Relaxed crystal structures

BaCo3V2O8(OH)2 (R-3m), relaxed in r2SCAN+U:
{"group": "R-3m", "cell": {"a": 5.911, "c": 21.1}, "sites": [["Ba", "3a", 0, 0, 0], ["Co", "9d", 0.5, 0, 0.5], ["V", "6c", 0, 0, 0.4134], ["O", "6c", 0, 0, 0.2126], ["O", "6c", 0, 0, 0.3345], ["O", "18h", 0.162, 0.838, 0.5612], ["H", "6c", 0, 0, 0.2596]]}

BaCo2O3 (Imm2), relaxed in r2SCAN+U:
{"group": "Imm2", "cell": {"a": 3.499, "b": 10.528, "c": 4.339}, "sites": [["Ba", "2a", 0, 0, 0], ["Co", "4d", 0, 0.3108, 0.001], ["O", "2b", 0, 0.5, 0.0286], ["O", "4d", 0, 0.2879, 0.5302]]}

BaCo2V2O8 (R-3), relaxed in r2SCAN+U:
{"group": "R-3", "cell": {"a": 5.077, "c": 22.473}, "sites": [["Ba", "3a", 0, 0, 0], ["Co", "6c", 0, 0, 0.1714], ["V", "6c", 0, 0, 0.4238], ["O", "6c", 0, 0, 0.35], ["O", "18f", 0.3184, 0.3323, 0.1135]]}

BaCo3O4 (Pmm2), relaxed in r2SCAN+U:
{"group": "Pmm2", "cell": {"a": 3.393, "b": 6.971, "c": 4.173}, "sites": [["Ba", "1a", 0, 0, 0], ["Co", "2h", 0.5, 0.2926, 0.5049], ["Co", "1b", 0, 0.5, 0.0201], ["O", "1c", 0.5, 0, 0.5146], ["O", "2h", 0.5, 0.3059, 0.0214], ["O", "1b", 0, 0.5, 0.5268]]}

CoVO4 (C2), relaxed in r2SCAN+U:
{"group": "C2", "cell": {"a": 9.355, "b": 5.37, "c": 11.47, "beta": 91.79}, "sites": [["Co", "2a", 0, 0, 0], ["Co", "4c", 0.2307, 0.3487, 0.6653], ["V", "2b", 0, 0.0277, 0.5], ["V", "4c", 0.2263, 0.3459, 0.1688], ["O", "4c", 0.0618, 0.2148, 0.6122], ["O", "4c", 0.0727, 0.2259, 0.1129], ["O", "4c", 0.1348, 0.8493, 0.4495], ["O", "4c", 0.1467, 0.8364, 0.9377], ["O", "4c", 0.2024, 0.6442, 0.2151], ["O", "4c", 0.2131, 0.6703, 0.7147]]}
